Relaxed surfaces of Pd2HfAg3 (P4/mmm)

Miller indices refer to the conventional cell with roughly a = 3.9 Å, c = 12.6 Å. A slab's termination, or an adsorbate's site, needn't be the most stable one. Unless it was free, the lattice is the bulk crystal's, which may come from another functional.

A (001) slab (6 Ag, 2 Hf and 4 Pd atoms), relaxed in PBEsol with the first 4 atoms held:
12
Lattice="3.9459 0 0 0 3.9459 0 0 0 25.4531" pbc="T T F"
Hf 0 0 11.822
Pd 1.973 1.973 11.828
Pd 1.973 0 13.801
Pd 0 1.973 13.801
Ag 0 0 7.52
Ag 1.973 1.973 7.57
Ag 1.973 0 9.641
Ag 0 1.973 9.641
Pd 1.973 1.973 15.742
Hf 0 0 15.826
Ag 1.973 0 17.953
Ag 0 1.973 17.953

A (113) slab (30 Ag, 10 Hf and 20 Pd atoms), relaxed in PBEsol:
60
Lattice="5.5803 0 0 2.7902 15.1294 0 0 0 24.4379" pbc="T T F"
Ag 2.79 6.864 7.513
Ag 4.177 9.458 7.525
Ag 6.984 9.458 7.525
Pd 2.79 1.729 7.58
Ag 1.393 4.27 7.568
Ag 4.188 4.27 7.568
Ag 5.58 6.849 7.554
Pd 4.191 14.425 7.633
Pd 6.969 14.425 7.633
Hf 5.58 1.619 7.688
Pd 2.79 11.952 7.683
Hf 5.58 12.057 7.776
Hf 2.79 0.145 9.749
Pd 5.58 0.157 9.927
Ag 1.395 2.729 9.935
Ag 4.185 2.729 9.935
Ag 2.79 5.293 9.881
Ag 5.58 5.29 9.885
Ag 4.189 7.856 9.858
Ag 6.971 7.856 9.858
Pd 5.58 10.428 9.944
Hf 2.79 10.48 9.884
Pd 4.192 12.858 9.971
Pd 6.969 12.858 9.971
Ag 1.401 1.12 12.247
Ag 4.179 1.12 12.247
Ag 2.79 3.705 12.219
Ag 5.58 3.705 12.219
Ag 1.401 6.291 12.191
Ag 4.179 6.291 12.191
Pd 2.79 8.839 12.205
Hf 5.58 8.857 12.217
Pd 4.185 11.27 12.219
Pd 6.975 11.27 12.219
Hf 2.79 13.683 12.221
Pd 5.58 13.701 12.233
Ag 1.395 4.682 14.503
Ag 4.185 4.682 14.503
Pd 5.58 7.254 14.511
Pd 4.179 9.683 14.467
Pd 6.982 9.683 14.467
Pd 2.79 12.112 14.494
Ag 2.79 2.118 14.557
Ag 5.58 2.121 14.553
Hf 5.58 12.061 14.554
Ag 4.181 14.684 14.58
Ag 6.979 14.684 14.58
Hf 2.79 7.266 14.689
Hf 2.79 10.483 16.662
Hf 5.58 5.792 16.75
Pd 4.179 8.115 16.805
Pd 6.982 8.115 16.805
Pd 5.58 10.589 16.755
Ag 2.79 0.547 16.925
Ag 5.58 0.562 16.884
Ag 1.393 3.141 16.87
Ag 4.188 3.141 16.87
Pd 2.79 5.682 16.858
Ag 4.194 13.083 16.913
Ag 6.967 13.083 16.913
